Relaxed point defects in Y4C5 (Pbam)

Each is one defect in a periodic cell, named by the atoms that it adds and removes. Nearby atoms may have rearranged, and its site needn't be the most stable one. Unless it was free, the lattice is the bulk crystal's, which may come from another functional.

Ge in place of one C atom (C39GeY32), relaxed in r2SCAN:
72
Lattice="-6.5918 0 7.3465 0 0 -14.6931 0 -11.9634 0" pbc="T T T"
C -0.784 -7.814 -12.853
C -0.911 -9.134 -12.8
Y -1.655 -11.438 -12.672
Y -2.583 -8.308 -11.017
Y -0.707 -2.348 -11
C -3.757 -10.065 -9.189
C -0.867 -9.111 -9.177
C -4.232 -8.832 -9.19
C -0.777 -7.787 -9.185
Y -1.742 -5.463 -9.182
C -2.412 -3.138 -9.193
C -2.47 -1.81 -9.184
Y -1.528 -11.444 -9.149
Y -5.895 -9.364 -7.346
Y -2.565 -8.309 -7.345
C -3.393 -5.942 -7.345
Y -3.982 -3.608 -7.345
Y -0.709 -2.351 -7.345
Ge -6.458 -0.009 -7.345
Y -1.529 -11.444 -5.542
C -3.758 -10.066 -5.502
C -0.867 -9.112 -5.514
C -4.233 -8.832 -5.501
C -0.777 -7.788 -5.505
Y -4.947 -6.499 -5.504
Y -1.742 -5.463 -5.509
C -6.121 -4.113 -5.481
C -2.411 -3.138 -5.497
C -5.598 -2.901 -5.462
C -2.47 -1.81 -5.507
Y -4.782 -0.581 -5.287
Y -5.872 -9.633 -3.661
Y -2.583 -8.308 -3.673
C -3.391 -5.969 -3.677
Y -0.707 -2.348 -3.69
C -6.484 -11.957 -3.62
Y -3.996 -3.659 -3.649
Y -1.655 -11.438 -2.018
C -0.911 -9.134 -1.89
C -3.815 -10.07 -1.839
C -4.25 -8.82 -1.842
C -0.784 -7.814 -1.837
Y -4.964 -6.518 -1.837
Y -1.745 -5.488 -1.832
C -6.106 -4.102 -1.834
C -2.42 -3.157 -1.839
C -5.649 -2.861 -1.826
C -2.551 -1.838 -1.844
Y -4.938 -0.544 -1.796
C -6.492 -11.944 0.001
Y -5.872 -9.614 0.001
Y -2.611 -8.336 0.001
C -3.401 -5.988 0.001
Y -4.021 -3.668 0.001
Y -0.726 -2.568 0.001
C -3.813 -10.07 1.841
C -4.25 -8.82 1.844
Y -4.964 -6.518 1.839
Y -1.745 -5.487 1.835
C -6.105 -4.102 1.837
C -2.42 -3.157 1.842
C -5.65 -2.861 1.828
C -2.551 -1.838 1.846
Y -4.938 -0.544 1.799
C -6.485 -11.957 3.622
Y -5.873 -9.632 3.664
C -3.391 -5.969 3.679
Y -3.997 -3.659 3.652
Y -4.782 -0.581 5.289
Y -4.948 -6.499 5.506
C -6.121 -4.113 5.484
C -5.598 -2.901 5.465
